Relaxed structures from a DFT study of SiMe3Cl adsorbed on bare GaN(10-10)

They can include metastable forms and reference structures, such as a clean host or a free molecule. Learned potentials proposed many of the starting structures, and made any amorphous part.

A slab (C3ClGa48H9N48Si), relaxed in r2SCAN+rVV10 with the first 48 atoms held:
110
Lattice="10.8451 0 0 -4.9375 9.0948 0 0 0 30" pbc="T T F"
N 8.517 0.959 5
N 0.464 2.475 5
N 3.256 3.991 5
N 6.048 5.507 5
N -2.005 7.022 5
N 0.787 8.538 5
Ga 1.319 0.9 5.248
Ga 4.111 2.416 5.248
Ga 6.903 3.932 5.249
Ga -1.15 5.448 5.248
Ga 1.642 6.963 5.248
Ga 4.434 8.479 5.248
Ga 6.825 0.746 5.797
Ga -1.228 2.262 5.797
Ga 1.564 3.777 5.797
Ga 4.356 5.293 5.797
Ga -3.697 6.809 5.797
Ga -0.904 8.325 5.797
N 3.105 0.939 5.881
N 5.897 2.455 5.882
N -2.155 3.97 5.882
N 0.637 5.486 5.881
N 3.429 7.002 5.881
N -4.624 8.518 5.881
N 7.118 0.207 7.729
N -0.935 1.723 7.729
N 1.857 3.238 7.729
N 4.649 4.754 7.729
N -3.404 6.27 7.729
N -0.612 7.786 7.729
Ga -0.011 0.02 7.779
Ga 2.781 1.536 7.779
Ga 5.574 3.052 7.779
Ga -2.48 4.567 7.779
Ga 0.313 6.083 7.779
Ga 3.105 7.599 7.779
N 1.699 0.199 8.649
Ga 8.215 1.515 8.622
N 4.491 1.715 8.649
Ga 0.163 3.03 8.622
N 7.283 3.232 8.65
Ga 2.955 4.546 8.622
N -0.769 4.747 8.649
Ga 5.747 6.062 8.622
N 2.023 6.262 8.649
Ga -2.306 7.577 8.622
N 4.815 7.778 8.649
Ga 0.486 9.093 8.622
Ga 1.397 0.756 10.505
N 8.518 0.956 10.479
Ga 4.189 2.271 10.508
N 0.465 2.473 10.48
Ga 6.979 3.792 10.509
N 3.259 3.988 10.479
Ga -1.072 5.305 10.508
N 6.053 5.509 10.482
Ga 1.719 6.823 10.508
N -2.003 7.018 10.477
Ga 4.514 8.335 10.508
N 0.784 8.535 10.481
Ga 6.805 0.777 11.343
Ga 9.597 2.296 11.343
Ga 1.547 3.813 11.343
Ga 4.341 5.327 11.343
N 3.091 0.962 11.396
N 5.883 2.48 11.403
N -2.171 3.997 11.402
N 0.623 5.513 11.402
Ga -3.703 6.843 11.361
N 3.415 7.028 11.403
Ga -0.929 8.349 11.361
N -4.636 8.543 11.397
N 7.131 0.182 13.242
N 9.923 1.694 13.238
N 1.874 3.211 13.238
N 4.662 4.729 13.242
N -3.385 6.257 13.245
N -0.61 7.763 13.243
Ga 2.79 1.492 13.317
Ga 5.586 3.019 13.334
Ga -2.468 4.545 13.334
Ga 0.326 6.061 13.333
Ga 3.125 7.571 13.334
Ga -4.917 9.084 13.318
Ga 5.34 0.139 13.863
Ga 8.136 1.663 13.863
Ga 0.085 3.173 13.857
Ga 2.873 4.694 13.864
Ga 5.675 6.208 13.862
Ga -2.372 7.7 14.002
N 1.692 0.212 14.149
N 4.484 1.714 14.133
N 7.28 3.235 14.137
N -0.767 4.744 14.124
N 2.021 6.268 14.136
N 4.82 7.784 14.134
H 2.903 1.183 16.323
Cl -1.905 6.901 16.343
H 6.025 8.603 16.355
C 3.034 0.873 17.361
C 6.269 8.369 17.393
H 4.105 0.816 17.566
H 5.821 7.404 17.637
Si -2.752 8.36 17.684
H 10.742 0.029 18.035
H 2.608 1.643 18.012
C -2.307 7.65 19.344
H -2.744 6.66 19.485
H -1.225 7.568 19.465
H -2.686 8.301 20.136

A slab (C3ClGa48H9N48Si), relaxed in r2SCAN+rVV10 with the first 48 atoms held:
110
Lattice="10.8451 0 0 -4.9375 9.0948 0 0 0 30" pbc="T T F"
N 8.517 0.959 5
N 0.464 2.475 5
N 3.256 3.991 5
N 6.048 5.507 5
N -2.005 7.022 5
N 0.787 8.538 5
Ga 1.319 0.9 5.248
Ga 4.111 2.416 5.248
Ga 6.903 3.932 5.249
Ga -1.15 5.448 5.248
Ga 1.642 6.963 5.248
Ga 4.434 8.479 5.248
Ga 6.825 0.746 5.797
Ga -1.228 2.262 5.797
Ga 1.564 3.777 5.797
Ga 4.356 5.293 5.797
Ga -3.697 6.809 5.797
Ga -0.904 8.325 5.797
N 3.105 0.939 5.881
N 5.897 2.455 5.882
N -2.155 3.97 5.882
N 0.637 5.486 5.881
N 3.429 7.002 5.881
N -4.624 8.518 5.881
N 7.118 0.207 7.729
N -0.935 1.723 7.729
N 1.857 3.238 7.729
N 4.649 4.754 7.729
N -3.404 6.27 7.729
N -0.612 7.786 7.729
Ga -0.011 0.02 7.779
Ga 2.781 1.536 7.779
Ga 5.574 3.052 7.779
Ga -2.48 4.567 7.779
Ga 0.313 6.083 7.779
Ga 3.105 7.599 7.779
N 1.699 0.199 8.649
Ga 8.215 1.515 8.622
N 4.491 1.715 8.649
Ga 0.163 3.03 8.622
N 7.283 3.232 8.65
Ga 2.955 4.546 8.622
N -0.769 4.747 8.649
Ga 5.747 6.062 8.622
N 2.023 6.262 8.649
Ga -2.306 7.577 8.622
N 4.815 7.778 8.649
Ga 0.486 9.093 8.622
Ga 1.397 0.756 10.505
N 8.518 0.956 10.479
Ga 4.189 2.271 10.508
N 0.465 2.473 10.48
Ga 6.979 3.792 10.509
N 3.259 3.988 10.479
Ga -1.073 5.305 10.509
N 6.052 5.509 10.482
Ga 1.719 6.823 10.508
N -2.003 7.019 10.477
Ga 4.514 8.335 10.508
N 0.784 8.535 10.482
Ga 6.805 0.777 11.343
Ga 9.597 2.296 11.343
Ga 1.547 3.813 11.343
Ga 4.341 5.327 11.343
N 3.091 0.962 11.396
N 5.883 2.48 11.403
N 8.674 3.997 11.402
N 0.623 5.513 11.402
Ga -3.703 6.843 11.361
N 3.415 7.028 11.403
Ga -0.929 8.349 11.361
N -4.636 8.543 11.396
N 7.131 0.182 13.242
N 9.923 1.694 13.238
N 1.874 3.212 13.238
N 4.662 4.73 13.242
N -3.385 6.257 13.244
N -0.611 7.763 13.244
Ga 2.79 1.492 13.317
Ga 5.586 3.02 13.334
Ga -2.468 4.545 13.333
Ga 0.325 6.061 13.333
Ga 3.125 7.571 13.334
Ga -4.917 9.084 13.317
Ga 5.34 0.139 13.862
Ga 8.136 1.663 13.863
Ga 0.085 3.173 13.857
Ga 2.873 4.694 13.863
Ga 5.675 6.208 13.863
Ga -2.373 7.7 14.003
N 1.692 0.213 14.149
N 4.483 1.714 14.134
N 7.28 3.235 14.137
N -0.768 4.744 14.125
N 2.021 6.268 14.137
N 4.82 7.785 14.134
H 3.039 1.172 16.334
Cl -1.937 6.89 16.346
H 6.075 8.723 16.332
C 3.126 0.853 17.375
C -4.555 8.473 17.373
H 4.188 0.746 17.608
H 5.793 7.529 17.605
Si -2.737 8.38 17.682
H -0.054 0.152 18.013
H 2.721 1.643 18.015
C -2.343 7.646 19.345
H -2.827 6.678 19.479
H -1.268 7.513 19.478
H -2.7 8.313 20.134

A slab (C3ClGa48H9N48Si), relaxed in r2SCAN+rVV10 with the first 48 atoms held:
110
Lattice="10.8451 0 0 -4.9375 9.0948 0 0 0 30" pbc="T T F"
N 8.517 0.959 5
N 0.464 2.475 5
N 3.256 3.991 5
N 6.048 5.507 5
N -2.005 7.022 5
N 0.787 8.538 5
Ga 1.319 0.9 5.248
Ga 4.111 2.416 5.248
Ga 6.903 3.932 5.249
Ga -1.15 5.448 5.248
Ga 1.642 6.963 5.248
Ga 4.434 8.479 5.248
Ga 6.825 0.746 5.797
Ga -1.228 2.262 5.797
Ga 1.564 3.777 5.797
Ga 4.356 5.293 5.797
Ga -3.697 6.809 5.797
Ga -0.904 8.325 5.797
N 3.105 0.939 5.881
N 5.897 2.455 5.882
N -2.155 3.97 5.882
N 0.637 5.486 5.881
N 3.429 7.002 5.881
N -4.624 8.518 5.881
N 7.118 0.207 7.729
N -0.935 1.723 7.729
N 1.857 3.238 7.729
N 4.649 4.754 7.729
N -3.404 6.27 7.729
N -0.612 7.786 7.729
Ga -0.011 0.02 7.779
Ga 2.781 1.536 7.779
Ga 5.574 3.052 7.779
Ga -2.48 4.567 7.779
Ga 0.313 6.083 7.779
Ga 3.105 7.599 7.779
N 1.699 0.199 8.649
Ga 8.215 1.515 8.622
N 4.491 1.715 8.649
Ga 0.163 3.03 8.622
N 7.283 3.232 8.65
Ga 2.955 4.546 8.622
N -0.769 4.747 8.649
Ga 5.747 6.062 8.622
N 2.023 6.262 8.649
Ga -2.306 7.577 8.622
N 4.815 7.778 8.649
Ga 0.486 9.093 8.622
Ga 1.394 0.759 10.505
N 8.52 0.959 10.48
Ga 4.188 2.276 10.505
N 0.467 2.475 10.481
Ga 6.981 3.79 10.509
N 3.255 3.988 10.481
Ga -1.071 5.302 10.508
N 6.047 5.504 10.48
Ga 1.721 6.818 10.508
N -2.004 7.019 10.479
Ga 4.511 8.336 10.508
N 0.79 8.536 10.479
Ga 6.81 0.779 11.344
Ga 7.129 6.841 11.344
Ga -0.922 8.356 11.342
N 3.092 0.964 11.396
Ga -1.242 2.296 11.352
N 5.882 2.48 11.401
Ga 1.547 3.81 11.362
N 8.675 3.996 11.401
Ga 4.335 5.324 11.352
N 0.623 5.512 11.398
N 3.416 7.029 11.401
N -4.637 8.544 11.401
N 7.132 0.184 13.241
N -0.92 1.701 13.244
N 4.659 4.729 13.244
N 7.452 6.246 13.241
N -0.599 7.762 13.239
Ga 2.796 1.509 13.312
Ga 5.591 3.024 13.328
N 1.868 3.218 13.252
Ga -2.458 4.54 13.332
Ga 0.33 6.05 13.327
Ga 3.116 7.566 13.332
Ga 5.91 9.085 13.328
Ga 5.346 0.142 13.864
Ga 8.139 1.662 13.871
Ga 0.084 3.171 13.917
Ga 2.879 4.688 13.917
Ga 5.665 6.207 13.871
Ga -2.384 7.72 13.864
N 1.702 0.202 14.13
N 4.487 1.715 14.131
N 7.281 3.235 14.133
N -0.773 4.758 14.134
N 2.015 6.272 14.134
N 4.812 7.782 14.133
H 0.86 1.757 15.704
H 3.635 3.265 15.704
H 0.148 3.336 16.343
H 2.696 4.721 16.342
C 0.598 2.365 16.586
C 3.267 3.816 16.586
H 3.295 0.581 16.827
H -0.144 1.792 17.147
H 4.15 4.126 17.148
Si 2.188 2.619 17.531
C 3.062 1.01 17.807
H 2.439 0.304 18.357
H 3.995 1.149 18.356
Cl 1.717 3.487 19.35

A slab (C3ClGa48H9N48Si), relaxed in r2SCAN+rVV10 with the first 48 atoms held:
110
Lattice="10.8451 0 0 -4.9375 9.0948 0 0 0 30" pbc="T T F"
N 8.517 0.959 5
N 0.464 2.475 5
N 3.256 3.991 5
N 6.048 5.507 5
N -2.005 7.022 5
N 0.787 8.538 5
Ga 1.319 0.9 5.248
Ga 4.111 2.416 5.248
Ga 6.903 3.932 5.249
Ga -1.15 5.448 5.248
Ga 1.642 6.963 5.248
Ga 4.434 8.479 5.248
Ga 6.825 0.746 5.797
Ga -1.228 2.262 5.797
Ga 1.564 3.777 5.797
Ga 4.356 5.293 5.797
Ga -3.697 6.809 5.797
Ga -0.904 8.325 5.797
N 3.105 0.939 5.881
N 5.897 2.455 5.882
N -2.155 3.97 5.882
N 0.637 5.486 5.881
N 3.429 7.002 5.881
N -4.624 8.518 5.881
N 7.118 0.207 7.729
N -0.935 1.723 7.729
N 1.857 3.238 7.729
N 4.649 4.754 7.729
N -3.404 6.27 7.729
N -0.612 7.786 7.729
Ga -0.011 0.02 7.779
Ga 2.781 1.536 7.779
Ga 5.574 3.052 7.779
Ga -2.48 4.567 7.779
Ga 0.313 6.083 7.779
Ga 3.105 7.599 7.779
N 1.699 0.199 8.649
Ga 8.215 1.515 8.622
N 4.491 1.715 8.649
Ga 0.163 3.03 8.622
N 7.283 3.232 8.65
Ga 2.955 4.546 8.622
N -0.769 4.747 8.649
Ga 5.747 6.062 8.622
N 2.023 6.262 8.649
Ga -2.306 7.577 8.622
N 4.815 7.778 8.649
Ga 0.486 9.093 8.622
Ga 1.392 0.766 10.495
N 8.524 0.955 10.478
Ga 4.184 2.267 10.51
N 0.464 2.475 10.475
Ga 6.973 3.795 10.503
N 3.255 3.982 10.479
Ga -1.072 5.304 10.503
N 6.054 5.518 10.485
Ga 1.72 6.83 10.502
N -2.002 7.018 10.471
Ga 4.52 8.337 10.51
N 0.775 8.539 10.484
Ga 6.809 0.776 11.338
Ga 4.34 5.324 11.338
N 3.071 0.949 11.421
Ga -1.242 2.301 11.352
N 5.879 2.477 11.397
Ga 1.539 3.811 11.354
N 8.667 3.994 11.382
N 0.629 5.518 11.382
Ga -3.682 6.841 11.384
N 3.42 7.03 11.397
Ga -0.938 8.331 11.382
N -4.614 8.552 11.421
N 7.141 0.184 13.239
N -0.906 1.691 13.228
N 1.867 3.196 13.232
N 4.657 4.723 13.239
N -3.383 6.287 13.245
N -0.635 7.778 13.241
Ga 2.823 1.511 13.293
Ga 5.592 3.019 13.325
Ga -2.468 4.556 13.301
Ga 0.316 6.068 13.299
Ga 3.122 7.566 13.325
Ga 5.895 9.067 13.292
Ga 5.349 0.124 13.85
Ga 8.149 1.668 13.855
Ga 2.862 4.686 13.856
Ga 5.683 6.193 13.851
Ga 0.088 3.166 13.958
N 4.494 1.705 14.126
N 7.287 3.239 14.116
N -0.775 4.758 14.057
N 2.015 6.264 14.116
N 4.822 7.771 14.126
N 1.693 0.211 14.3
Ga -2.254 7.486 14.304
Si 1.506 0.55 15.989
C -1.857 6.786 16.114
Cl 0.437 2.459 16.237
H -2.324 5.803 16.198
H -0.779 6.617 16.169
H 3.5 1.899 16.492
H 5.227 8.64 16.493
H 3.799 0.221 16.899
C 3.045 1.007 16.921
H 6.509 7.52 16.915
C -4.62 8.572 16.926
H -2.157 7.385 16.97
H 2.776 1.199 17.963
H -4.65 8.908 17.965
